Relaxed point defects in HgCdSe2 (P-4m2)

Each is one defect in a periodic cell, named by the atoms that it adds and removes. Nearby atoms may have rearranged, and its site needn't be the most stable one. Unless it was free, the lattice is the bulk crystal's, which may come from another functional.

One interstitial P atom (Cd12Hg12PSe24, atomic moments summing to 0.6 μB), relaxed in r2SCAN+rVV10:
49
Lattice="-4.3355 -8.671 -6.1054 4.3355 -8.671 6.1054 -8.671 4.3355 6.1054" pbc="T T T"
Cd -2.22 -10.831 -2.973
Cd -6.605 -6.394 -2.965
Cd -2.245 -6.364 -3.021
Se -2.103 -8.591 -1.584
Se -2.181 -12.987 -1.467
Se -6.474 -8.609 -1.513
Se -6.642 -4.28 -1.381
Se -2.224 -4.274 -1.424
Hg -4.238 -8.559 -0.053
Hg -0.016 -8.705 0.047
Hg -8.598 -8.562 0.006
Hg -4.444 -4.343 0.031
Hg -0.056 -13.129 0.151
Hg -0.11 -4.363 0.164
Hg -8.633 -4.189 0.487
Se -4.294 -10.73 1.439
Se -0.066 -10.867 1.582
Se -4.342 -6.483 1.609
Se -0.02 -6.546 1.632
Se -4.352 -2.199 1.648
Se -0.036 -2.139 1.612
Se -0.099 -15.242 1.668
Se -8.667 -6.502 1.691
Se -8.577 -1.91 1.85
Cd -6.499 -10.587 2.908
Cd -2.237 -10.877 3.087
Cd 2.105 -10.875 3.058
Cd -2.192 -6.477 3.13
Cd 2.148 -6.469 3.134
Cd -2.182 -2.136 3.129
Cd -6.466 -6.408 3.155
Cd -6.394 -2.082 3.301
Se -5.722 -13.207 3.425
Se 2.212 -8.705 4.541
Se -2.147 -8.693 4.57
Se -6.595 -8.596 4.608
Se -2.171 -4.31 4.633
Se -6.47 -4.292 4.695
Se -6.546 0.09 4.764
P -6.409 -12.244 5.288
Hg -4.36 -8.827 5.979
Hg 0.068 -8.862 6.052
Hg -0.016 -4.395 6.198
Hg -4.271 -4.317 6.251
Se -4.497 -6.602 7.541
Se 0.035 -6.68 7.561
Se -4.397 -2.086 7.671
Cd -2.321 -6.916 8.888
Hg -4.225 -4.48 12.05

One interstitial C atom (CCd12Hg12Se24, charge +2), loosely relaxed in r2SCAN+rVV10:
49
Lattice="-4.3355 -8.671 -6.1054 4.3355 -8.671 6.1054 -8.671 4.3355 6.1054" pbc="T T T"
C -3.962 -6.492 -4.297
Cd -2.153 -6.491 -3.008
Cd -7.106 -6.497 -2.554
Se -2.167 -12.984 -1.541
Se -6.441 -8.723 -1.475
Se -2.122 -8.673 -1.544
Se -6.47 -4.274 -1.453
Se -2.117 -4.316 -1.533
Hg -4.332 -12.902 0.05
Hg -4.227 -8.623 0.034
Hg -4.231 -4.376 0.025
Hg -8.611 -4.31 0.166
Se -1.018 -15.177 0.883
Se -4.365 -10.784 1.582
Se -0.046 -10.77 1.62
Se -8.644 -6.554 1.553
Se -4.281 -6.495 1.579
Se 0.022 -6.501 1.623
Se -4.36 -2.22 1.583
Se -0.016 -2.236 1.602
Se -8.673 -2.124 1.607
Cd -6.572 -10.85 3.026
Cd -10.812 -6.47 3.024
Cd -6.461 -6.498 3.021
Cd -2.247 -10.836 3.093
Cd -2.146 -6.496 3.106
Cd -6.507 -2.169 3.112
Cd -2.219 -2.163 3.063
Se -6.354 -13.011 4.532
Se -6.386 -8.687 4.531
Se -2.135 -8.669 4.581
Se 2.166 -8.687 4.553
Se -6.518 -4.363 4.561
Se -2.109 -4.32 4.569
Se -6.476 0.025 4.563
Hg -8.549 -8.011 5.717
Hg -8.553 3.674 5.683
Hg -4.314 -4.354 6.008
Hg 0 -8.794 6.133
Hg -8.638 -4.253 6.136
Hg -8.612 -0.09 6.119
Hg -4.329 -0.063 6.119
Hg -4.249 -8.649 6.167
Se -4.347 -6.461 7.636
Se -0.022 -6.514 7.594
Se -4.348 -2.223 7.623
Cd -6.495 -6.533 9.125
Cd -2.188 -6.518 9.106
Cd -6.448 -2.158 9.154

One interstitial C atom (CCd12Hg12Se24, charge +4), loosely relaxed in r2SCAN+rVV10:
49
Lattice="-4.3355 -8.671 -6.1054 4.3355 -8.671 6.1054 -8.671 4.3355 6.1054" pbc="T T T"
Cd -6.829 -6.687 -2.847
Cd -2.237 -6.279 -2.72
Se -6.132 -4.424 -1.758
Se -6.397 -8.836 -1.553
Se -2.165 -12.865 -1.546
Se -2.158 -8.559 -1.493
Se -2.114 -4.1 -1.404
Hg -4.413 -12.759 -0.19
Hg -8.155 -4.684 -0.247
Hg -0.639 -0.6 -0.032
Hg -8.461 -8.798 0.093
Hg -4.278 -8.684 0.068
Hg -0.052 -8.653 0.094
Hg -0.008 -4.513 0.109
Hg -4.219 -4.431 0.175
Se 0.504 -15.352 1.18
Se -9.275 -2.382 1.16
Se -8.693 -6.523 1.467
Se -4.404 -2.149 1.535
Se -4.385 -10.85 1.591
Se -0.056 -10.838 1.584
Se -4.273 -6.562 1.617
Se 0.027 -6.561 1.668
Se 0.072 -2.289 1.657
Cd -6.519 -6.333 2.902
Cd -2.242 -10.838 3.036
Cd 2.084 -10.75 3.041
Cd -2.207 -2.298 2.979
Cd -6.523 -10.815 3.062
Cd -10.744 -6.328 3.103
Cd -2.131 -6.641 3.151
Cd -6.051 -2.116 3.53
Se -6.563 -8.554 4.373
Se 1.98 -8.512 4.434
Se -2.242 -4.413 4.528
Se -6.583 -4.372 4.617
Se -2.196 -8.789 4.666
Se -6.446 0.121 4.749
Se -6.551 -12.742 5.047
Hg -4.459 -8.324 5.838
Hg -8.614 -8.385 5.934
Hg -4.354 -4.436 6.072
Hg -0.031 -8.607 6.188
C -6.56 -11.592 6.529
Se 0.06 -6.333 7.544
Se -4.378 -6.521 7.728
Se -4.298 -2.288 7.655
Cd -2.086 -6.977 8.821
Cd -6.408 -1.939 9.12

One interstitial C atom (CCd12Hg12Se24), loosely relaxed in r2SCAN+rVV10:
49
Lattice="-4.3355 -8.671 -6.1054 4.3355 -8.671 6.1054 -8.671 4.3355 6.1054" pbc="T T T"
C -3.981 -6.886 -4.6
Cd -2.316 -10.838 -3.12
Cd -2.503 -6.493 -3.032
Cd -6.968 -6.324 -2.688
Se -2.242 -12.992 -1.611
Se -2.109 -8.69 -1.571
Se -6.484 -8.628 -1.528
Se -2.121 -4.368 -1.537
Se -6.433 -4.191 -1.338
Hg -4.248 -8.645 -0.043
Hg 0.016 -8.574 0.034
Hg -4.155 -4.293 0.124
Hg -8.574 -4.319 0.215
Hg -0.016 -4.278 0.164
Se -1.238 -14.834 1.112
Se -0.019 -1.963 1.382
Se -4.325 -10.837 1.487
Se -0.007 -10.769 1.622
Se -8.712 -6.579 1.591
Se -4.323 -6.528 1.572
Se 0.018 -6.491 1.645
Se -4.355 -2.118 1.612
Se -8.814 -2.161 1.691
Cd -6.518 -10.937 2.958
Cd -6.504 -6.597 3.045
Cd -2.097 -2.09 2.984
Cd -2.235 -10.852 3.063
Cd -2.184 -6.508 3.115
Cd -6.557 -2.244 3.073
Cd 2.173 -10.794 3.155
Cd 2.187 -6.652 3.167
Se -6.104 -13.216 4.265
Se -6.476 -8.797 4.544
Se -2.125 -4.27 4.52
Se -2.112 -8.691 4.59
Se -6.519 -4.425 4.558
Se -6.563 -0.108 4.625
Se 2.502 -8.729 4.706
Hg -8.668 -8.169 5.808
Hg 0.224 -8.762 5.952
Hg -4.292 -4.341 6.038
Hg -7.69 -12.565 6.118
Hg -4.261 -8.799 6.122
Hg -4.337 -0.045 6.083
Hg -0.025 -4.433 6.182
Se -4.479 -6.547 7.548
Se -0.164 -6.649 7.629
Se -4.382 -2.213 7.644
Cd -2.38 -6.776 9.057

One interstitial C atom (CCd12Hg12Se24, charge -2), loosely relaxed in r2SCAN+rVV10:
49
Lattice="-4.3355 -8.671 -6.1054 4.3355 -8.671 6.1054 -8.671 4.3355 6.1054" pbc="T T T"
C -3.78 -9.701 -4.538
Se -4.334 -7.709 -4.494
Cd -6.416 -6.536 -3.215
Cd -2.403 -6.531 -3.142
Cd -2.401 -10.526 -3.015
Se -6.274 -4.335 -1.676
Se -2.193 -4.333 -1.682
Se -2.009 -12.693 -1.567
Se -6.551 -8.598 -1.471
Se -1.995 -8.458 -1.355
Hg -11.43 -5.048 -0.258
Hg -4.135 -12.931 -0.079
Hg -4.26 -8.58 -0.048
Hg -8.692 -8.52 0.071
Hg -8.211 -4.292 0.06
Hg -4.193 -4.283 0.062
Hg -0.072 -4.284 0.055
Hg 0.166 -8.561 0.248
Hg -0.437 -13.554 0.922
Se -1.016 -2.072 1.117
Se 0.031 -10.793 1.522
Se -4.344 -10.727 1.51
Se -8.821 -2.115 1.49
Se -8.706 -6.375 1.648
Se -4.417 -6.447 1.629
Se -4.567 -2.092 1.563
Se -0.01 -6.346 1.683
Cd -2.14 -10.732 2.992
Cd -6.555 -10.542 3.014
Cd 2.086 -10.642 3.144
Cd -2.236 -6.466 3.119
Cd -6.728 -2.073 3.087
Cd -6.568 -6.516 3.215
Cd 2.141 -6.307 3.245
Cd -2.487 -2.191 3.284
Se -5.76 -12.936 3.913
Se -2.14 -8.647 4.62
Se 2.506 -8.517 4.594
Se -6.486 -4.234 4.591
Se -6.562 0.12 4.594
Se -2.19 -4.347 4.722
Se -6.836 -8.631 4.755
Hg 0.289 -8.752 5.919
Hg -4.482 -8.668 5.873
Hg -4.37 -4.314 6.27
Se 0.09 -6.548 7.463
Se -4.431 -6.572 7.644
Se -4.424 -2.059 7.681
Cd -2.129 -6.597 8.88

One interstitial C atom (CCd12Hg12Se24, charge -1, atomic moments summing to 0.6 μB), loosely relaxed in r2SCAN+rVV10:
49
Lattice="-4.3355 -8.671 -6.1054 4.3355 -8.671 6.1054 -8.671 4.3355 6.1054" pbc="T T T"
Hg -4.189 -8.571 -5.099
Cd -2.331 -6.43 -3.14
Cd -2.203 -10.955 -2.908
Cd -7.096 -6.672 -2.674
Se -2.127 -8.599 -1.616
Se -2.307 -4.239 -1.645
Se -1.775 -13.052 -1.435
Se -6.565 -8.842 -1.393
Se -6.748 -4.281 -1.398
Hg -4.445 -4.331 -0.069
Hg -4.227 -8.692 -0.02
Hg -9.012 -4.105 -0.044
Hg -8.775 -8.673 0.195
Hg -0.062 -8.711 0.23
C 0.444 -15.146 1.273
Se 0.009 -11.024 1.334
Se -4.201 -10.972 1.366
Se -4.359 -6.484 1.493
Se -8.815 -6.375 1.502
Se -4.339 -2.153 1.516
Se 0.041 -6.418 1.564
Se -0.029 -2.359 1.604
Se -8.689 -2.036 1.606
Se -1.005 -14.173 1.891
Cd -6.394 -10.989 2.778
Cd -6.621 -6.281 2.92
Cd -2.072 -10.945 2.956
Cd 1.921 -10.6 3.046
Cd -2.191 -6.51 3.004
Cd -6.471 -2.108 3.049
Cd -2.239 -2.285 3.09
Cd 2.169 -6.506 3.191
Se -5.979 -8.616 4.058
Se -1.973 -8.728 4.454
Se -6.815 -12.892 4.578
Se -2.089 -4.426 4.62
Se -6.59 -4.254 4.567
Se -6.506 0.071 4.553
Se 2.45 -8.652 4.718
Hg -7.364 -9.689 5.821
Hg -8.787 -0.11 5.878
Hg 0.221 -8.638 6.031
Hg 0.317 -4.558 5.956
Hg -4.354 -4.392 5.993
Hg -4.01 -8.588 6.094
Se -4.529 -6.502 7.627
Se -4.387 -2.255 7.641
Se -0.299 -6.551 7.661
Cd -2.437 -6.385 9.211

One interstitial C atom (CCd12Hg12Se24, charge +1, atomic moments summing to 0.6 μB), loosely relaxed in r2SCAN+rVV10:
49
Lattice="-4.3355 -8.671 -6.1054 4.3355 -8.671 6.1054 -8.671 4.3355 6.1054" pbc="T T T"
C -4.41 -6.493 -3.943
Cd -2.406 -6.477 -2.978
Cd -6.363 -6.511 -2.787
Se -2.219 -12.934 -1.607
Se -2.169 -8.663 -1.515
Se -2.173 -4.292 -1.519
Se -6.484 -8.727 -1.419
Se -6.526 -4.288 -1.422
Hg -0.021 -4.441 0.032
Hg -4.307 -4.244 0.043
Hg -4.299 -13.054 0.104
Hg -4.282 -8.725 0.09
Hg -8.686 -4.311 0.142
Se -0.457 -15.166 0.464
Se -4.254 -6.474 1.513
Se -4.335 -10.874 1.62
Se -0.035 -10.805 1.566
Se -8.655 -6.534 1.573
Se -0.003 -6.526 1.628
Se -0.064 -2.227 1.584
Se -4.391 -2.141 1.639
Se -8.839 -2.158 1.661
Cd -6.56 -10.83 3.044
Cd -6.417 -6.45 2.975
Cd -10.857 -6.41 2.994
Cd -2.189 -10.853 3.119
Cd -2.183 -6.508 3.128
Cd -6.605 -2.158 3.088
Cd -2.23 -2.161 3.125
Se -6.411 -13.025 4.518
Se 2.095 -8.733 4.466
Se -6.343 -8.631 4.495
Se -2.116 -8.683 4.615
Se -6.503 -4.342 4.564
Se -2.092 -4.337 4.61
Se -6.551 0.027 4.569
Hg -8.578 -8.041 5.624
Hg -8.647 3.679 5.651
Hg -4.311 -4.36 6.063
Hg -8.654 -4.271 6.11
Hg -4.401 -0.006 6.093
Hg -4.235 -8.72 6.204
Hg 0.038 -8.665 6.191
Se -4.342 -2.187 7.628
Se -4.263 -6.494 7.65
Se 0.19 -6.525 7.747
Cd -6.472 -6.571 9.058
Cd -2.047 -6.527 9.097
Cd -6.457 -2.149 9.156

One interstitial C atom (CCd12Hg12Se24, charge +3, atomic moments summing to 0.6 μB), loosely relaxed in r2SCAN+rVV10:
49
Lattice="-4.3355 -8.671 -6.1054 4.3355 -8.671 6.1054 -8.671 4.3355 6.1054" pbc="T T T"
Cd -6.787 -6.668 -2.88
Cd -2.198 -6.284 -2.707
Se -6.15 -4.39 -1.774
Se -2.121 -12.831 -1.552
Se -6.4 -8.809 -1.552
Se -2.159 -8.566 -1.48
Se -2.119 -4.073 -1.43
Hg -8.21 -4.651 -0.293
Hg -4.367 -12.724 -0.217
Hg -0.56 -0.581 -0.06
Hg -8.474 -8.782 0.104
Hg -4.277 -8.715 0.088
Hg -0.042 -8.681 0.095
Hg -0.013 -4.495 0.084
Hg -4.234 -4.413 0.152
Se -9.239 -2.364 1.201
Se 0.474 -15.38 1.259
Se -0.032 -10.885 1.522
Se -8.652 -6.505 1.457
Se -4.398 -2.117 1.508
Se -4.393 -10.859 1.622
Se 0.025 -6.554 1.645
Se -4.282 -6.544 1.595
Se 0.077 -2.291 1.661
Cd -2.188 -10.773 3.008
Cd 2.082 -10.704 3.013
Cd -6.503 -6.392 2.951
Cd -2.208 -2.267 2.978
Cd -6.545 -10.838 3.117
Cd -2.138 -6.596 3.138
Cd -10.713 -6.306 3.07
Cd -6.101 -2.097 3.462
Se -6.597 -8.572 4.424
Se 2.002 -8.488 4.447
Se -2.231 -4.38 4.537
Se -6.59 -4.344 4.58
Se -2.238 -8.737 4.652
Se -6.452 0.131 4.712
Se -6.554 -12.732 5.034
Hg -4.513 -8.605 5.99
Hg -8.639 -8.693 6.096
Hg -0.066 -8.569 6.145
Hg -4.377 -4.446 6.058
C -6.56 -11.637 6.59
Se 0.062 -6.312 7.544
Se -4.301 -2.286 7.639
Se -4.387 -6.541 7.687
Cd -2.104 -6.905 8.823
Cd -6.413 -1.91 9.114
